Relaxed structures: amorphous Si50Y38Al12 oxide

A learned potential made each cell by melting and quenching, and DFT then relaxed it at 0 K.

A cell of the glass, with its volume free (Al4O63Si18Y14), relaxed in r2SCAN+rVV10:
99
Lattice="10.7763 0 0 0 10.7763 0 0 0 10.7763" pbc="T T T"
Si 4.134 6.006 0.042
O 2.289 1.077 0.349
O 10.389 9.053 0.265
O 7.794 5.849 0.561
O 2.811 5.307 0.675
Y 6.756 7.963 0.718
Si 9.382 10.279 0.675
O 6.616 1.024 0.838
Si 1.199 5.544 0.768
O 4.99 6.693 1.179
O 4.469 2.481 1.292
O 0.535 4.183 1.423
O 10.338 0.507 1.517
O 8.091 9.764 1.54
O 6.697 3.784 1.598
O 0.821 6.819 1.64
Si 3.161 1.559 1.654
Si 6.047 2.3 1.676
Si 7.579 5.133 1.998
O 2.922 8.518 2.049
O 5.593 9.365 2.072
Y 0.729 9.042 2.24
O 3.727 0.258 2.381
Al 6.792 10.645 2.37
O 2.163 2.33 2.579
Si 4.068 9.484 2.637
O 8.816 4.677 2.925
O 6.873 6.365 2.897
Al 1.24 3.667 3.017
O 6.437 1.592 3.136
O 9.694 8.13 3.169
Y 10.519 6.187 3.493
O 1.967 5.119 3.645
Y 3.239 6.836 3.715
O 0.484 10.296 4.093
O 4.076 9.074 4.191
O 7.045 10.211 4.168
O 0.178 3.395 4.398
O 1.238 7.729 4.382
Si 6.627 6.51 4.519
O 2.742 0.959 4.81
O 4.614 3.076 4.819
Y 9.028 9.336 4.763
Al 6.911 1.094 4.861
O 6.788 4.923 4.959
O 5.112 6.767 5.031
O 8.779 1.034 5.14
Y 8.865 3.785 5.054
Si 1.452 0.042 5.247
O 7.439 7.718 5.177
Si 3.986 1.698 5.547
O 9.638 5.796 5.453
O 5.267 0.681 5.714
O 6.979 2.652 5.682
Si 5.831 3.788 5.701
Y 5.518 9.113 5.822
Si 1.649 7.999 5.951
O 2.849 6.944 6.065
O 0.575 1.073 6.176
O 2.001 9.583 6.166
Y 1.269 3.243 6.309
Si 9.632 0.955 6.564
O 3.246 2.354 6.827
O 9.946 2.684 6.916
O 9.722 10.116 6.871
Al 10.075 6.346 7.023
O 5.259 4.321 7.093
O 0.491 7.693 7.055
O 8.078 4.252 7.54
Y 4.337 6.31 7.537
O 7.008 9.301 7.495
O 0.261 4.961 7.574
O 4.326 8.617 7.696
O 8.347 1.311 7.756
O 8.955 7.358 7.885
Si 8.755 2.896 8.083
O 2.747 4.913 8.157
Si 7.512 8 8.349
O 6.471 6.756 8.54
Y 4.142 3.022 8.784
Si 1.283 4.737 8.829
Y 10.322 9.21 8.807
O 3.777 0.891 9.033
O 0.891 0.373 9.162
O 6.267 2.535 9.181
O 1.346 3.176 9.249
Si 4.117 8.741 9.305
Y 6.834 0.378 9.361
Y 7.06 4.657 9.494
O 9.131 3.152 9.628
Si 2.442 0.272 9.653
O 3.757 7.146 9.666
O 8.004 8.66 9.761
O 2.702 9.439 9.764
O 4.894 4.878 9.925
O 0.743 5.741 9.985
O 9.028 0.298 10.071
O 5.418 9.298 10.068
Y 10.766 1.981 10.612

A cell of the glass, with its volume free (Al5O63Si18Y13), relaxed in r2SCAN+rVV10:
99
Lattice="10.9737 0 0 0 10.9737 0 0 0 10.9737" pbc="T T T"
O 5.529 7.101 0.12
O 3.154 8.272 0.145
O 8.704 9.385 0.062
O 1.461 6.252 0.189
O 5.436 10.545 0.166
O 0.669 8.908 0.263
Si 0.9 10.526 0.387
O 10.442 0.323 0.506
O 3.827 4.079 0.525
O 5.766 2.24 0.736
O 9.97 3.735 0.699
Si 1.7 7.764 0.788
O 7.843 0.752 0.907
Si 6.15 0.65 1.047
O 7.354 5.794 1.386
Al 8.974 6.41 1.659
Al 5.936 6.746 1.772
O 1.642 10.697 1.798
Si 10.478 3.882 2.196
O 1.684 7.667 2.372
O 3.179 1.668 2.486
O 1.104 4.016 2.539
O 6.059 0.348 2.645
O 10.032 5.431 2.619
O 4.634 5.95 2.569
Y 3.314 3.721 2.69
O 8.906 7.773 2.724
O 6.259 8.017 2.983
Si 2.165 0.577 3.062
Y 7.7 1.816 3.194
O 9.669 2.913 3.255
Y 0.88 6.209 3.628
Si 7.719 7.993 3.749
O 6.121 2.971 3.911
O 0.956 1.104 4.039
O 2.838 5.421 4.128
Si 4.161 6.296 4.09
Y 5.047 9.905 4.117
O 2.971 10.545 4.097
O 7.76 9.477 4.396
O 3.754 7.83 4.486
O 8.767 0.748 4.85
O 7.674 6.859 4.948
O 3.439 3.065 4.982
O 5.31 5.686 5.082
Al 5.136 2.507 5.214
O 10.498 9.703 5.237
Y 10.378 2.247 5.263
Si 8.943 10.17 5.38
O 5.215 0.705 5.506
O 1.065 4.465 5.548
O 10.74 6.677 5.489
Si 6.708 5.96 5.898
Y 1.592 10.899 5.893
Si 2.265 3.441 6.053
O 9.699 4.253 6.235
Si 3.511 8.072 6.194
O 4.831 9.059 6.273
O 1.356 2.144 6.424
O 7.069 4.457 6.371
Si 10.893 5.339 6.404
O 2.071 8.813 6.495
O 3.512 6.636 6.847
O 8.481 9.557 6.814
O 5.192 2.582 7.016
Y 10.784 8.327 7.029
Si 4.888 0.952 7.137
O 8.748 2.07 7.224
Al 8.372 3.789 7.328
O 6.328 6.664 7.312
O 10.788 0.355 7.402
O 3.306 0.584 7.486
O 2.82 3.876 7.481
Y 4.628 4.982 7.711
Y 6.549 8.942 7.786
O 0.135 5.865 7.888
O 5.736 0.064 8.171
Si 9.756 1.289 8.266
Y 1.857 2.084 8.79
O 8.542 4.555 8.871
O 10.64 2.475 8.954
O 10.254 8.468 9.025
O 4.672 8.575 9.053
O 7.705 7.749 9.305
O 8.851 0.498 9.383
O 3.705 6.107 9.574
Y 3.95 10.623 9.65
O 5.655 4.106 9.665
O 3.96 1.976 9.801
Y 10.597 4.636 9.803
O 1.653 3.897 9.904
Si 9.103 8.142 10.049
O 1.777 0.13 10.119
Y 7.206 5.719 10.062
Si 4.26 7.521 10.178
Si 4.828 3.059 10.621
Al 2.65 5.09 10.575
Si 8.962 0.006 10.921
O 9.387 6.73 10.926

A cell of the glass, with its volume free (Al4O63Si18Y14), relaxed in r2SCAN+rVV10:
99
Lattice="11.0465 0 0 0 11.0465 0 0 0 11.0465" pbc="T T T"
Si 4.012 3.519 0.068
Y 0.659 4.943 0.225
Y 5.503 8.066 0.204
O 10.112 2.808 0.32
Si 1.975 7.667 0.395
Si 8.276 10.05 0.558
Al 8.19 5.169 0.846
O 3.364 8.294 0.943
O 9.761 5.97 1.058
O 7.082 9.199 1.221
O 1.168 6.806 1.483
O 3.603 3.477 1.624
Y 10.511 1.272 1.819
O 8.944 10.76 1.869
O 7.64 4.392 2.225
O 1.221 4.272 2.325
O 1.636 1.639 2.411
O 5.388 7.225 2.362
Si 2.332 3.127 2.572
Y 3.601 8.624 3.172
O 5.647 3.071 3.264
O 10.004 2.728 3.374
Y 0.296 6.259 3.402
Y 7.547 9.73 3.379
O 0.343 10.65 3.387
O 5.403 9.978 3.47
Si 6.86 4.09 3.563
O 1.483 8.245 3.765
Si 5.92 6.961 3.867
Al 1.657 0.694 4.004
O 3.067 2.824 4.008
O 6.344 5.447 4.239
O 7.314 7.75 4.222
O 9.996 8.367 4.223
Si 0.322 9.268 4.261
O 3.022 10.675 4.25
Si 4.614 2.739 4.471
O 9.621 5.29 4.528
Si 9.511 3.671 4.561
O 7.836 3.343 4.697
O 4.667 7.453 4.799
Al 4.673 10.807 4.832
O 1.391 5.654 5.093
O 5.114 1.386 5.156
O 0.963 1.557 5.313
O 7.568 10.705 5.37
O 4.813 3.863 5.581
O 0.631 9.8 5.799
Y 8.777 7.295 5.905
O 9.939 3.056 6.048
O 5.206 9.93 6.276
Y 7.909 1.769 6.488
Si 11.022 1.822 6.532
Si 1.403 6.198 6.573
Si 6.815 9.934 6.612
O 0.357 7.484 6.76
O 9.835 0.732 6.857
O 7.017 8.342 6.926
Si 5.104 3.848 7.144
Y 4.733 7.768 7.051
Si 0.048 9.046 7.102
O 2.861 6.513 7.157
O 9.491 9.034 7.254
O 5.476 5.405 7.459
O 6.325 2.904 7.706
O 0.608 5.24 7.654
O 8.832 5.773 7.69
O 7.211 10.983 7.822
O 0.772 2.072 7.895
O 3.731 3.577 7.948
O 4.229 0.602 8.294
O 3.401 8.997 8.256
Si 10.26 5.536 8.445
O 0.501 9.768 8.504
Y 9.355 10.843 8.841
Y 2.607 2.002 8.918
O 8.673 2.026 8.978
Y 3.512 5.571 9.044
Y 6.837 5.508 9.134
Si 3.848 10.264 9.085
O 5.258 7.078 9.311
O 10.289 4.176 9.359
Y 6.108 1.081 9.483
O 10.391 6.68 9.599
O 2.469 10.862 9.9
Si 9.246 3.101 10.032
Si 0.989 10.189 10.034
O 5.104 10.055 10.106
O 2.103 6.534 10.297
O 2.502 3.795 10.382
O 7.827 0.105 10.53
O 10.957 0.218 10.536
O 7.971 4.046 10.508
O 4.49 2.096 10.557
O 4.995 4.701 10.588
O 9.226 9.004 10.76
O 7.629 6.633 10.937
Al 9.349 7.268 10.873
O 1.03 8.892 10.966

A cell of the glass, with its volume free (Al4O63Si18Y14), relaxed in r2SCAN+rVV10:
99
Lattice="10.9087 0 0 0 10.9087 0 0 0 10.9087" pbc="T T T"
O 9.154 7.382 0.106
O 4.449 6.245 0.385
Al 3.859 4.64 0.722
O 0.294 0.898 0.821
O 10.612 9.45 0.766
O 4.623 9.62 0.885
Y 2.915 7.774 1.065
Y 0.76 3.098 1.226
O 0.79 7.128 1.188
Si 10.276 7.911 1.158
Si 7.55 0.041 1.337
O 6.341 1.102 1.386
Al 6.399 2.905 1.488
O 2.226 10.008 1.528
O 2.34 4.619 1.587
Si 0.684 10.44 1.647
O 4.788 3.53 1.698
O 7.011 9.444 1.717
O 10.351 4.818 1.836
Y 3.674 0.947 1.925
O 7.648 4.064 1.901
Si 5.485 9.332 2.282
O 8.637 0.319 2.51
Si 9.068 4.206 2.588
O 5.053 7.829 2.676
O 9.716 7.864 2.665
O 1.853 2.071 2.881
O 9.577 2.686 3.028
O 0.329 10.456 3.235
O 2.678 7.112 3.274
O 4.961 10.478 3.255
Y 0.454 6.394 3.456
Si 8.545 1.543 3.622
O 7.018 2.036 3.715
Y 3.288 3.804 3.667
O 4.365 1.952 3.771
Si 4.19 7.074 3.883
O 9.034 5.08 3.966
O 4.674 5.574 4.203
Y 9.602 9.378 4.313
Al 5.663 1.02 4.457
O 1.263 4.626 4.596
Y 0.922 1.126 4.757
O 9.341 0.89 4.851
O 6.772 10.645 4.944
O 10.65 7.672 5.16
O 4.483 8.017 5.161
Si 8.679 4.731 5.525
O 8.089 3.295 5.865
O 3.741 3.593 5.93
O 2.643 1.085 5.96
O 8.221 8.839 5.991
Si 0.705 4.314 6.097
O 7.71 5.893 6.07
O 0.278 2.744 6.203
Y 5.69 4.767 6.192
O 5.28 1.544 6.347
O 10.119 5.06 6.267
Si 7.091 9.95 6.316
Si 3.717 2.09 6.548
O 10.747 10.669 6.474
Si 4.696 8.053 6.753
Y 9.432 7.214 6.904
Y 9.327 1.697 6.952
O 5.869 9.154 7.092
O 1.588 4.958 7.262
O 5.076 6.6 7.354
O 3.28 8.513 7.358
O 7.615 0.087 7.488
Si 10.736 10.159 8.003
O 3.579 2.176 8.248
O 5.897 4.134 8.186
O 9.652 8.997 8.318
Y 6.095 1.932 8.518
O 1.221 9.594 8.506
O 8.261 2.64 8.637
O 7.831 7.061 8.826
Si 2.564 8.806 8.764
O 10.29 0.579 8.879
O 10.337 6.167 8.931
Y 7.655 9.373 9.209
Y 1.484 5.448 9.252
Y 5.711 5.98 9.408
Si 2.894 2.766 9.647
O 3.463 9.848 9.605
O 2.382 7.467 9.661
O 5.913 10.888 9.708
O 1.32 3.237 9.792
Si 8.977 6.372 9.757
O 5.72 8.33 9.795
O 3.602 4.268 9.88
Si 8.233 3.334 10.099
O 8.294 4.961 10.171
Si 4.95 9.698 10.17
Al 9.893 0.937 10.544
O 6.727 2.973 10.605
O 8.404 10.883 10.846
O 3.233 1.819 10.883
O 9.474 2.634 10.901

A cell of the glass, with its volume free (Al5O63Si18Y13), relaxed in r2SCAN+rVV10:
99
Lattice="10.8268 0 0 0 10.8268 0 0 0 10.8268" pbc="T T T"
O 10.812 8.421 0.005
O 5.9 6.345 0.204
O 2.275 9.883 0.275
Y 8.703 4.575 0.436
O 4.236 0.819 0.495
O 8.468 6.916 0.527
Al 1.668 8.258 0.539
Si 6.951 7.517 0.597
O 8.507 0.657 0.836
Si 9.928 1.544 0.753
O 2.27 3.172 0.785
O 6.619 3.623 0.898
Al 9.649 8.048 1.242
Si 3.435 10.424 1.224
O 10.602 5.476 1.336
O 9.606 2.94 1.423
O 4.521 9.251 1.434
O 0.258 0.756 1.547
O 6.426 0.162 2.139
O 8.714 9.297 2.141
O 6.608 7.627 2.211
Si 8.009 10.748 2.201
Si 2.626 3.613 2.306
O 2.171 5.177 2.342
Y 5.805 5.184 2.323
O 1.857 7.887 2.254
O 2.985 0.309 2.631
O 4.243 3.54 2.57
Al 5.051 8.234 2.721
Al 1.361 1.011 2.847
O 8.417 5.195 2.779
Si 10 5.745 2.808
O 4.166 6.699 2.783
O 9.994 7.374 2.9
Si 2.533 6.645 3.014
Y 5.013 1.587 3.414
O 1.82 2.655 3.361
O 8.519 0.292 3.756
O 7.059 2.537 3.923
O 10.553 5.124 4.227
O 0.704 0.364 4.336
O 5.085 8.823 4.313
O 6.114 5.133 4.546
Y 9.055 8.755 4.479
Si 8.185 1.648 4.628
O 2.115 6.571 4.557
O 9.468 2.582 4.842
Y 8.298 4.549 4.872
O 2.611 9.491 5.141
O 4.739 2.868 5.233
O 4.68 0.362 5.3
Al 0.958 5.667 5.434
Si 4.211 9.632 5.358
O 8.655 6.84 5.465
Si 1.182 10.151 5.52
Si 5.237 4.33 5.636
O 10.819 9.062 5.759
Y 0.589 2.225 5.897
O 7.616 1.213 6.129
O 1.687 4.197 6.185
O 7.724 9.438 6.208
O 4.092 5.178 6.389
O 1.222 0.298 6.814
O 6.39 3.924 6.836
O 0.088 6.355 6.786
Si 9.346 6.62 6.939
O 4.546 9.103 6.882
Y 5.251 1.555 7.112
Si 8.015 10.769 7.12
Si 2.934 4.362 7.262
O 8.536 5.197 7.293
O 10.11 2.705 7.475
O 3.599 2.93 7.668
O 9.41 10.704 7.845
Si 7.057 4.972 7.925
O 9.018 7.745 8.043
Y 6.724 8.431 8.05
O 6.182 6.306 8.079
O 6.766 10.751 8.209
O 2.199 8.909 8.305
Y 0.04 9.209 8.264
Si 3.68 9.499 8.294
O 3.915 0.276 8.503
O 2.577 5.308 8.509
Si 10.587 2.878 8.977
O 1.371 2.954 9.123
O 4.716 8.674 9.269
O 7.192 4.24 9.363
Y 4.187 6.455 9.545
O 5.786 2.064 9.557
O 10.148 4.32 9.65
Y 3.255 2.156 9.789
O 10.112 1.656 9.968
O 4.506 4.208 10.128
Si 5.958 3.522 10.253
O 7.023 8.809 10.44
Y 6.108 0.011 10.518
Y 1.307 4.925 10.543
O 2.413 6.834 10.673

A cell of the glass, with its volume free (Al4O63Si18Y14), relaxed in r2SCAN+rVV10:
99
Lattice="10.8335 0 0 0 10.8335 0 0 0 10.8335" pbc="T T T"
O 0.279 2.483 0.314
Y 3.744 3.242 0.291
Si 2.983 10.766 0.291
Si 7.045 4.164 0.417
O 4.622 0.214 0.468
O 0.081 6.165 0.619
Al 10.207 10.477 0.747
Si 9.805 7.315 0.772
O 2.53 1.404 0.952
O 2.795 5.067 1.078
O 10.51 8.764 1.109
Si 7.551 1.311 1.242
O 8.977 0.699 1.25
Si 3.248 6.637 1.32
Y 6.71 7.67 1.327
O 6.866 5.404 1.404
O 7.483 2.935 1.479
O 2.779 9.691 1.46
Si 0.972 1.797 1.579
O 0.53 0.257 1.951
O 4.664 7.021 1.962
O 8.93 6.875 2.094
O 6.682 0.44 2.295
O 2.057 7.118 2.329
O 4.556 2.911 2.362
Y 1.037 5.054 2.739
O 8.179 9.113 2.745
O 1.148 2.766 2.833
Y 4.288 0.063 2.886
Y 1.225 9.067 2.988
O 9.74 4.403 3.293
O 5.874 9.054 3.251
Y 7.524 4.46 3.379
Si 8.837 7.795 3.462
Si 7.064 10.213 3.602
Si 4.368 3.784 3.731
O 5.413 5.022 3.943
O 2.854 4.291 3.951
O 10.314 7.9 4.058
O 7.662 6.938 4.247
O 3.435 9.201 4.217
O 2.543 0.699 4.34
O 7.24 2.56 4.42
Y 4.938 7.269 4.426
O 5.714 0.324 4.482
O 8.164 10.592 4.728
Si 10.031 4.331 4.91
O 4.597 2.649 4.961
Si 5.998 1.799 5.141
Y 1.813 2.685 5.14
O 0.543 5.218 5.069
O 1.178 9.472 5.308
Si 2.64 10.178 5.292
O 10.366 2.808 5.406
O 8.622 4.851 5.545
O 3.261 6.662 5.615
Al 7.872 6.383 6.029
Y 8.752 1.356 6.055
Y 0.187 7.752 6.312
O 6.183 6.769 6.475
O 6.568 1.425 6.597
O 8.902 7.6 6.684
O 3.318 10.54 6.679
O 2.89 4.186 6.833
Si 2.87 5.838 6.896
O 1.659 2.154 7.447
O 10.267 0.593 7.457
O 5.755 4.011 7.465
O 1.521 6.419 7.589
Al 5.922 5.633 7.848
O 7.843 5.606 8.01
O 8.564 2.845 8.146
Si 2.775 3.109 8.111
O 3.976 5.994 8.16
O 10.775 8.804 8.216
Al 3.749 10.263 8.302
Y 6.188 2.313 8.51
O 4.064 8.575 8.471
O 8.384 10.021 8.54
Si 10 10.185 8.486
Y 7.759 8.027 8.596
Si 8.728 4.395 8.671
O 10.333 4.6 8.696
O 5.353 0.04 8.798
O 3.973 2.349 8.853
Y 10.815 2.217 8.974
Si 4.287 7.234 9.233
O 2.101 3.843 9.422
O 5.853 6.771 9.402
Y 1.117 5.723 9.63
O 2.604 10.602 9.603
O 10.5 0.043 9.908
O 8.276 4.342 10.241
Si 5.878 10.627 10.295
O 5.739 3.712 10.44
O 3.257 7.093 10.516
O 8.661 7.478 10.494
O 6.885 1.069 10.575
O 6.41 9.168 10.617
